Relaxed structures: ScZr3Rh12

In ScZr3Rh12, one Zr atom in 6 (site 2 of 2) was replaced by Ti or W. All runs used one cell of 32 atoms, in which the atoms and the lattice relaxed.

Ti substituting for Zr (site 2 of 2) in ScZr3Rh12 (P4/mmm), 1 in 6, relaxed in r2SCAN:
{"group": "I4mm", "cell": {"a": 5.527, "c": 31.275}, "sites": [["Rh", "4b", 0, 0.5, 0.0007], ["Rh", "4b", 0, 0.5, 0.1246], ["Rh", "4b", 0, 0.5, 0.2491], ["Rh", "4b", 0, 0.5, 0.3754], ["Rh", "8c", 0.2447, 0.2447, 0.0637], ["Rh", "8c", 0.2457, 0.2457, 0.1855], ["Rh", "8c", 0.2494, 0.2494, 0.8123], ["Rh", "8c", 0.2495, 0.2495, 0.4385], ["Sc", "2a", 0, 0, 0.0001], ["Sc", "2a", 0, 0, 0.5016], ["Ti", "2a", 0, 0, 0.1246], ["Zr", "2a", 0, 0, 0.2498], ["Zr", "2a", 0, 0, 0.3754], ["Zr", "2a", 0, 0, 0.6242], ["Zr", "2a", 0, 0, 0.7487], ["Zr", "2a", 0, 0, 0.8758]]}

Ti substituting for Zr (site 2 of 2) in ScZr3Rh12 (P4/mmm), 1 in 6, relaxed in PBEsol:
{"group": "I4mm", "cell": {"a": 5.493, "c": 31.077}, "sites": [["Rh", "4b", 0, 0.5, 0.0007], ["Rh", "4b", 0, 0.5, 0.1246], ["Rh", "4b", 0, 0.5, 0.2492], ["Rh", "4b", 0, 0.5, 0.3754], ["Rh", "8c", 0.2449, 0.2449, 0.0636], ["Rh", "8c", 0.2459, 0.2459, 0.1856], ["Rh", "8c", 0.2495, 0.2495, 0.8123], ["Rh", "8c", 0.2496, 0.2496, 0.4385], ["Sc", "2a", 0, 0, 0.0001], ["Sc", "2a", 0, 0, 0.5015], ["Ti", "2a", 0, 0, 0.1247], ["Zr", "2a", 0, 0, 0.2498], ["Zr", "2a", 0, 0, 0.3754], ["Zr", "2a", 0, 0, 0.6243], ["Zr", "2a", 0, 0, 0.7488], ["Zr", "2a", 0, 0, 0.8758]]}

W substituting for Zr (site 2 of 2) in ScZr3Rh12 (P4/mmm), 1 in 6, relaxed in r2SCAN:
{"group": "I4mm", "cell": {"a": 5.526, "c": 31.292}, "sites": [["Rh", "4b", 0, 0.5, 0.0008], ["Rh", "4b", 0, 0.5, 0.1247], ["Rh", "4b", 0, 0.5, 0.2489], ["Rh", "4b", 0, 0.5, 0.3753], ["Rh", "8c", 0.2445, 0.2445, 0.0641], ["Rh", "8c", 0.245, 0.245, 0.1851], ["Rh", "8c", 0.2491, 0.2491, 0.4385], ["Rh", "8c", 0.2492, 0.2492, 0.8123], ["Sc", "2a", 0, 0, 0.0002], ["Sc", "2a", 0, 0, 0.5011], ["W", "2a", 0, 0, 0.1243], ["Zr", "2a", 0, 0, 0.2499], ["Zr", "2a", 0, 0, 0.3753], ["Zr", "2a", 0, 0, 0.6242], ["Zr", "2a", 0, 0, 0.7494], ["Zr", "2a", 0, 0, 0.8761]]}

W substituting for Zr (site 2 of 2) in ScZr3Rh12 (P4/mmm), 1 in 6, relaxed in PBEsol:
{"group": "I4mm", "cell": {"a": 5.492, "c": 31.102}, "sites": [["Rh", "4b", 0, 0.5, 0.0007], ["Rh", "4b", 0, 0.5, 0.1247], ["Rh", "4b", 0, 0.5, 0.249], ["Rh", "4b", 0, 0.5, 0.3753], ["Rh", "8c", 0.2448, 0.2448, 0.064], ["Rh", "8c", 0.2454, 0.2454, 0.1853], ["Rh", "8c", 0.2492, 0.2492, 0.4385], ["Rh", "8c", 0.2493, 0.2493, 0.8123], ["Sc", "2a", 0, 0, 0.0002], ["Sc", "2a", 0, 0, 0.5009], ["W", "2a", 0, 0, 0.1243], ["Zr", "2a", 0, 0, 0.2499], ["Zr", "2a", 0, 0, 0.3753], ["Zr", "2a", 0, 0, 0.6242], ["Zr", "2a", 0, 0, 0.7495], ["Zr", "2a", 0, 0, 0.876]]}
